Relaxed structures from a DFT study of TiI4 adsorbed on Si-terminated C54-TiSi2(111)

They can include metastable forms and reference structures, such as a clean host or a free molecule. Learned potentials proposed many of the starting structures, and made any amorphous part.

A slab (I4Si48Ti25), relaxed in rev-vdW-DF2 with the first 30 atoms held:
77
Lattice="11.8869 0 0 -3.2621 11.4608 0 0 0 22.5" pbc="T T F"
Si 0.07 2.651 6
Si 6.014 2.651 6
Si 2.945 6.471 6
Si 8.889 6.471 6
Si -0.123 10.292 6
Si 5.82 10.292 6
Si 3.042 1.896 6.934
Si 8.986 1.896 6.934
Si -0.026 5.716 6.934
Si 5.917 5.716 6.934
Si 2.849 9.536 6.934
Si 8.792 9.536 6.934
Ti 5.072 0.384 7.256
Ti 11.016 0.384 7.256
Ti 2.004 4.204 7.256
Ti 7.947 4.204 7.256
Ti -1.065 8.024 7.256
Ti 4.879 8.024 7.256
Ti -0.968 3.448 8.19
Ti 4.975 3.448 8.19
Ti 1.907 7.269 8.19
Ti 7.85 7.269 8.19
Ti -1.162 11.089 8.19
Ti 4.782 11.089 8.19
Si 1.062 1.936 8.512
Si 7.005 1.936 8.512
Si 3.937 5.757 8.512
Si 9.88 5.757 8.512
Si 0.868 9.577 8.512
Si 6.812 9.577 8.512
Si 3.969 1.212 9.433
Si 3.788 8.862 9.447
Si 9.943 1.204 9.451
Si 0.918 5.039 9.455
Si 6.861 5.052 9.454
Si -2.138 8.837 9.46
Si 2.901 3.488 9.746
Si -0.14 7.277 9.727
Si 5.796 7.28 9.729
Si 2.713 11.113 9.743
Si 8.664 11.082 9.722
Si 8.862 3.471 9.75
Si -0.043 2.732 10.517
Si 5.894 2.756 10.491
Si 8.767 6.5 10.546
Si -0.243 10.342 10.534
Si 5.695 10.33 10.549
Si 2.815 6.547 10.569
Ti 1.971 1.161 11.098
Ti 7.938 1.192 11.122
Ti 1.789 8.849 11.111
Ti 7.739 8.818 11.123
Ti -1.055 5.019 11.175
Ti 4.868 5.024 11.152
Ti 10.885 0.425 11.89
Ti -1.169 8.048 11.896
Ti 4.735 8.1 11.877
Ti 4.915 0.368 12.008
Ti 7.811 4.288 11.992
Si 3.917 2.692 12.075
Ti 1.933 4.25 12.056
Si 9.797 2.744 12.226
Si -2.319 10.358 12.229
Si 3.665 10.372 12.215
Si 0.882 6.584 12.275
Si 6.675 6.579 12.259
Si 6.343 2.374 12.789
Si 0.235 2.497 12.845
Si 8.994 6.52 12.909
Si -0.022 10.162 12.891
Si 5.989 10.238 12.916
Si 3.27 6.348 12.996
Ti 4.798 3.631 14.296
I 2.039 3.516 15.005
I 7.596 3.996 15.025
I 4.923 0.902 15.163
I 4.526 6.192 15.491

A slab (I4Si48Ti25), relaxed in rev-vdW-DF2 with the first 30 atoms held:
77
Lattice="11.8869 0 0 -3.2621 11.4608 0 0 0 22.5" pbc="T T F"
Si 0.07 2.651 6
Si 6.014 2.651 6
Si 2.945 6.471 6
Si 8.889 6.471 6
Si -0.123 10.292 6
Si 5.82 10.292 6
Si 3.042 1.896 6.934
Si 8.986 1.896 6.934
Si -0.026 5.716 6.934
Si 5.917 5.716 6.934
Si 2.849 9.536 6.934
Si 8.792 9.536 6.934
Ti 5.072 0.384 7.256
Ti 11.016 0.384 7.256
Ti 2.004 4.204 7.256
Ti 7.947 4.204 7.256
Ti -1.065 8.024 7.256
Ti 4.879 8.024 7.256
Ti -0.968 3.448 8.19
Ti 4.975 3.448 8.19
Ti 1.907 7.269 8.19
Ti 7.85 7.269 8.19
Ti -1.162 11.089 8.19
Ti 4.782 11.089 8.19
Si 1.062 1.936 8.512
Si 7.005 1.936 8.512
Si 3.937 5.757 8.512
Si 9.88 5.757 8.512
Si 0.868 9.577 8.512
Si 6.812 9.577 8.512
Si 3.992 1.217 9.444
Si 0.913 5.022 9.439
Si 9.942 1.197 9.461
Si 6.874 5.024 9.453
Si -2.149 8.857 9.453
Si 3.786 8.867 9.454
Si 8.859 3.441 9.725
Si 2.917 3.458 9.719
Si -0.161 7.296 9.75
Si 2.732 11.1 9.726
Si 8.676 11.097 9.727
Si 5.784 7.289 9.75
Si 5.887 2.689 10.545
Si 2.807 6.545 10.531
Si 8.778 6.556 10.519
Si 5.691 10.317 10.541
Si -0.059 2.687 10.552
Si -0.253 10.364 10.555
Ti 1.992 1.204 11.102
Ti 7.934 1.178 11.125
Ti -1.091 4.989 11.1
Ti 4.871 5.01 11.123
Ti 1.792 8.833 11.145
Ti 7.761 8.841 11.171
Ti 10.913 0.42 11.898
Ti 4.93 0.468 11.868
Ti 1.841 4.183 11.9
Ti 7.828 4.243 11.898
Ti -1.133 8.086 12.041
Ti 4.721 8.082 12.008
Si 3.841 2.741 12.241
Si 9.778 2.718 12.233
Si 0.837 6.496 12.163
Si 6.742 6.568 12.216
Si -2.206 10.414 12.267
Si 3.603 10.396 12.252
Si 3.258 6.136 12.849
Si 9.066 6.315 12.85
Si 0.207 2.553 12.927
Si 6.167 2.618 12.912
Si 5.922 10.336 12.897
Si 0.174 10.211 12.973
Ti 1.756 7.404 14.434
I -1.153 7.448 14.944
I 4.614 7.867 14.979
I 1.461 9.986 15.497
I 1.813 5.271 15.987

A slab (I4Si48Ti25), relaxed in rev-vdW-DF2 with the first 30 atoms held:
77
Lattice="11.8869 0 0 -3.2621 11.4608 0 0 0 22.5" pbc="T T F"
Si 0.07 2.651 6
Si 6.014 2.651 6
Si 2.945 6.471 6
Si 8.889 6.471 6
Si -0.123 10.292 6
Si 5.82 10.292 6
Si 3.042 1.896 6.934
Si 8.986 1.896 6.934
Si -0.026 5.716 6.934
Si 5.917 5.716 6.934
Si 2.849 9.536 6.934
Si 8.792 9.536 6.934
Ti 5.072 0.384 7.256
Ti 11.016 0.384 7.256
Ti 2.004 4.204 7.256
Ti 7.947 4.204 7.256
Ti -1.065 8.024 7.256
Ti 4.879 8.024 7.256
Ti -0.968 3.448 8.19
Ti 4.975 3.448 8.19
Ti 1.907 7.269 8.19
Ti 7.85 7.269 8.19
Ti -1.162 11.089 8.19
Ti 4.782 11.089 8.19
Si 1.062 1.936 8.512
Si 7.005 1.936 8.512
Si 3.937 5.757 8.512
Si 9.88 5.757 8.512
Si 0.868 9.577 8.512
Si 6.812 9.577 8.512
Si 0.908 5.05 9.448
Si -2.169 8.848 9.45
Si 3.973 1.234 9.456
Si 9.938 1.21 9.453
Si 6.869 5.04 9.457
Si 3.806 8.871 9.451
Si 2.897 3.484 9.719
Si 8.869 3.458 9.729
Si -0.179 7.286 9.723
Si 2.697 11.118 9.719
Si 8.669 11.098 9.728
Si 5.797 7.294 9.765
Si -0.053 2.696 10.537
Si 5.92 2.714 10.535
Si 8.786 6.523 10.546
Si 2.856 6.557 10.545
Si -0.306 10.324 10.478
Si 5.725 10.345 10.523
Ti 1.753 8.832 11.011
Ti 7.934 1.181 11.13
Ti 7.738 8.815 11.149
Ti 1.988 1.167 11.155
Ti -1.049 5.003 11.152
Ti 4.877 5.019 11.152
Ti 10.872 0.441 11.88
Ti 7.829 4.269 11.886
Ti 5.007 0.426 12.022
Ti 1.866 4.187 11.976
Ti -1.154 8.059 11.993
Ti 4.747 8.054 12.039
Si 3.681 10.335 12.107
Si 3.876 2.716 12.161
Si 0.908 6.586 12.158
Si 9.749 2.739 12.262
Si 6.721 6.542 12.264
Si -2.37 10.354 12.311
Si -0.06 10.315 12.799
Si 0.171 2.562 12.895
Si 6.179 2.647 12.897
Si 9.041 6.391 12.901
Si 5.984 10.266 12.89
Si 3.113 6.273 13.009
Ti 2.065 8.723 13.693
I 2.734 4.245 14.848
I 2.305 11.295 14.942
I -0.096 7.662 15.051
I 4.53 8.112 15.075

A slab (I4Si48Ti25), relaxed in rev-vdW-DF2 with the first 30 atoms held:
77
Lattice="11.8869 0 0 -3.2621 11.4608 0 0 0 22.5" pbc="T T F"
Si 0.07 2.651 6
Si 6.014 2.651 6
Si 2.945 6.471 6
Si 8.889 6.471 6
Si -0.123 10.292 6
Si 5.82 10.292 6
Si 3.042 1.896 6.934
Si 8.986 1.896 6.934
Si -0.026 5.716 6.934
Si 5.917 5.716 6.934
Si 2.849 9.536 6.934
Si 8.792 9.536 6.934
Ti 5.072 0.384 7.256
Ti 11.016 0.384 7.256
Ti 2.004 4.204 7.256
Ti 7.947 4.204 7.256
Ti -1.065 8.024 7.256
Ti 4.879 8.024 7.256
Ti -0.968 3.448 8.19
Ti 4.975 3.448 8.19
Ti 1.907 7.269 8.19
Ti 7.85 7.269 8.19
Ti -1.162 11.089 8.19
Ti 4.782 11.089 8.19
Si 1.062 1.936 8.512
Si 7.005 1.936 8.512
Si 3.937 5.757 8.512
Si 9.88 5.757 8.512
Si 0.868 9.577 8.512
Si 6.812 9.577 8.512
Si 3.987 1.21 9.449
Si 6.847 5.053 9.445
Si 9.942 1.219 9.461
Si 0.93 5.033 9.452
Si -2.14 8.849 9.459
Si 3.788 8.872 9.45
Si 2.919 3.457 9.724
Si 8.838 3.474 9.73
Si -0.136 7.274 9.723
Si 5.765 7.301 9.743
Si 2.716 11.1 9.714
Si 8.671 11.092 9.73
Si -0.02 2.718 10.541
Si 5.901 2.704 10.497
Si -0.247 10.338 10.541
Si 5.704 10.35 10.537
Si 2.842 6.547 10.566
Si 8.781 6.522 10.565
Ti 1.986 1.173 11.121
Ti 7.925 1.184 11.113
Ti -1.061 5.017 11.144
Ti 4.866 4.979 11.132
Ti 1.797 8.834 11.117
Ti 7.759 8.837 11.137
Ti 4.924 0.438 11.885
Ti 10.906 0.432 11.9
Ti 1.844 4.253 11.885
Ti -1.159 8.096 11.872
Ti 7.848 4.235 11.996
Ti 4.725 8.072 12.043
Si 6.739 6.554 12.121
Si 3.777 2.726 12.232
Si 9.808 2.718 12.171
Si 3.651 10.413 12.201
Si 0.798 6.576 12.263
Si -2.307 10.372 12.282
Si 6.083 2.606 12.839
Si 0.227 2.566 12.915
Si 3.132 6.261 12.938
Si 9.08 6.522 12.947
Si 0.027 10.246 12.906
Si 5.966 10.297 12.913
Ti 7.001 6.16 14.63
I 8.393 3.744 14.892
I 5.228 8.377 14.982
I 4.792 4.777 15.458
I 8.651 7.352 16.325

A slab (I4Si48Ti25), relaxed in rev-vdW-DF2 with the first 30 atoms held:
77
Lattice="11.8869 0 0 -3.2621 11.4608 0 0 0 22.5" pbc="T T F"
Si 0.07 2.651 6
Si 6.014 2.651 6
Si 2.945 6.471 6
Si 8.889 6.471 6
Si -0.123 10.292 6
Si 5.82 10.292 6
Si 3.042 1.896 6.934
Si 8.986 1.896 6.934
Si -0.026 5.716 6.934
Si 5.917 5.716 6.934
Si 2.849 9.536 6.934
Si 8.792 9.536 6.934
Ti 5.072 0.384 7.256
Ti 11.016 0.384 7.256
Ti 2.004 4.204 7.256
Ti 7.947 4.204 7.256
Ti -1.065 8.024 7.256
Ti 4.879 8.024 7.256
Ti -0.968 3.448 8.19
Ti 4.975 3.448 8.19
Ti 1.907 7.269 8.19
Ti 7.85 7.269 8.19
Ti -1.162 11.089 8.19
Ti 4.782 11.089 8.19
Si 1.062 1.936 8.512
Si 7.005 1.936 8.512
Si 3.937 5.757 8.512
Si 9.88 5.757 8.512
Si 0.868 9.577 8.512
Si 6.812 9.577 8.512
Si 6.85 5.048 9.446
Si 3.774 8.848 9.449
Si 3.994 1.21 9.453
Si 9.916 1.232 9.456
Si 0.925 5.04 9.457
Si -2.137 8.871 9.452
Si 2.925 3.457 9.729
Si 8.842 3.483 9.719
Si 5.764 7.287 9.723
Si 2.726 11.099 9.728
Si 8.642 11.117 9.722
Si -0.145 7.295 9.764
Si -0.024 2.715 10.537
Si 5.89 2.695 10.537
Si 2.841 6.524 10.545
Si 8.802 6.559 10.544
Si -0.222 10.345 10.524
Si 5.637 10.323 10.477
Ti 7.697 8.831 11.011
Ti 1.99 1.181 11.129
Ti 1.795 8.817 11.149
Ti 7.933 1.166 11.157
Ti -1.065 5.02 11.154
Ti 4.893 5.003 11.15
Ti 4.928 0.442 11.88
Ti 1.883 4.27 11.887
Ti 10.951 0.427 12.024
Ti 7.809 4.188 11.976
Ti -1.195 8.057 12.039
Ti 4.787 8.059 11.992
Si -2.261 10.338 12.112
Si 9.821 2.717 12.159
Si 6.849 6.588 12.158
Si 3.804 2.74 12.262
Si 0.778 6.544 12.266
Si 3.575 10.357 12.308
Si 5.886 10.313 12.799
Si 0.24 2.643 12.899
Si 6.114 2.563 12.895
Si 3.096 6.392 12.901
Si 0.044 10.265 12.89
Si 9.052 6.281 13.007
Ti 8.017 8.736 13.69
I 8.676 4.273 14.849
I 5.853 7.661 15.042
I 8.206 11.306 14.958
I -1.405 8.138 15.079
